Relaxed surfaces of Ba3Fe3NbGe2O14 (P321)

Miller indices refer to the conventional cell with roughly a = 8.7 Å, c = 5.3 Å. A slab's termination, or an adsorbate's site, needn't be the most stable one. Unless it was free, the lattice is the bulk crystal's, which may come from another functional.

A (10-10) slab (3 Ba, 3 Fe, 2 Ge, 1 Nb and 14 O atoms, net moment 5 μB), relaxed in r2SCAN with the first 9 atoms held:
23
Lattice="5.2584 0 0 0.0055 8.6889 0 0 0 23.8594" pbc="T T F"
O 1.805 7.65 10.658
O 4.088 5.713 11.068
O 4.063 2.934 11.207
Ba 0.003 0.644 11.927
Nb 0.005 4.354 11.93
Fe 2.641 6.5 11.933
O 1.194 2.929 12.66
O 1.206 5.692 12.797
O 3.469 7.664 13.2
O 2.195 7.63 7.941
Ba 0.076 6.502 8.741
Ge 2.638 8.535 9.328
O 1.898 1.474 9.634
O 4.325 8.604 9.635
O 1.141 4.338 10.29
Fe 2.336 2.97 10.496
Fe 2.924 2.984 13.367
O 4.123 4.349 13.565
O 3.36 1.485 14.228
O 0.948 8.605 14.22
Ge 2.636 8.545 14.532
Ba 5.198 6.507 15.117
O 3.079 7.637 15.917

A (10-10) slab (3 Ba, 3 Fe, 2 Ge, 1 Nb and 14 O atoms, net moment 5 μB), relaxed in r2SCAN with the first 13 atoms held:
23
Lattice="5.2584 0 0 0.0055 8.6889 0 0 0 23.8594" pbc="T T F"
O 2.195 7.63 6.691
Ba 0.076 6.502 7.491
Ge 2.638 8.535 8.078
O 1.898 1.474 8.384
O 4.325 8.604 8.385
O 1.141 4.338 9.04
Fe 2.336 2.97 9.246
O 1.805 7.65 9.408
O 4.088 5.713 9.818
O 4.063 2.934 9.957
Ba 0.003 0.644 10.677
Nb 0.005 4.354 10.68
Fe 2.641 6.5 10.683
O 1.447 2.826 11.092
O 1.252 5.552 11.56
O 3.58 7.55 11.907
Fe 3.036 2.885 12.029
O 4.256 4.221 12.366
O 3.438 1.389 12.928
O 1.045 8.489 12.897
Ge 2.73 8.45 13.229
Ba 0.039 6.428 13.873
O 3.152 7.545 14.624

A (10-10) slab with OH added as an adsorbate (3 Ba, 3 Fe, 2 Ge, 1 H, 1 Nb and 15 O atoms, net moment 4 μB), relaxed in r2SCAN with the first 13 atoms held:
25
Lattice="5.2584 0 0 0.0055 8.6889 0 0 0 23.8594" pbc="T T F"
O 2.195 7.63 6.691
Ba 0.076 6.502 7.491
Ge 2.638 8.535 8.078
O 1.898 1.474 8.384
O 4.325 8.604 8.385
O 1.141 4.338 9.04
Fe 2.336 2.97 9.246
O 1.805 7.65 9.408
O 4.088 5.713 9.818
O 4.063 2.934 9.957
Ba 0.003 0.644 10.677
Nb 0.005 4.354 10.68
Fe 2.641 6.5 10.683
O 1.483 2.929 11.109
O 1.209 5.738 11.484
O 3.511 7.432 11.907
O 4.242 4.225 12.309
Fe 2.74 3.075 12.575
O 3.377 1.359 12.819
O 1.018 8.426 12.956
Ge 2.707 8.462 13.253
Ba 0.125 6.245 13.939
O 1.767 3.802 14.014
H 1.343 3.105 14.525
O 3.263 7.576 14.606

A (10-10) slab with OH added as an adsorbate (3 Ba, 3 Fe, 2 Ge, 1 H, 1 Nb and 15 O atoms, net moment 4 μB), relaxed in r2SCAN with the first 13 atoms held:
25
Lattice="5.2584 0 0 0.0055 8.6889 0 0 0 23.8594" pbc="T T F"
O 2.195 7.63 6.691
Ba 0.076 6.502 7.491
Ge 2.638 8.535 8.078
O 1.898 1.474 8.384
O 4.325 8.604 8.385
O 1.141 4.338 9.04
Fe 2.336 2.97 9.246
O 1.805 7.65 9.408
O 4.088 5.713 9.818
O 4.063 2.934 9.957
Ba 0.003 0.644 10.677
Nb 0.005 4.354 10.68
Fe 2.641 6.5 10.683
O 1.463 2.927 11.137
O 1.198 5.716 11.525
O 3.454 7.257 11.917
O 3.501 1.245 12.44
Fe 2.859 2.97 12.394
O 4.264 4.199 12.384
O 0.939 8.654 13.075
Ge 2.474 0.432 13.648
Ba 5.073 6.592 13.835
H 1.061 2.337 14.17
O 2.027 2.315 14.152
O 3.253 8.115 14.769
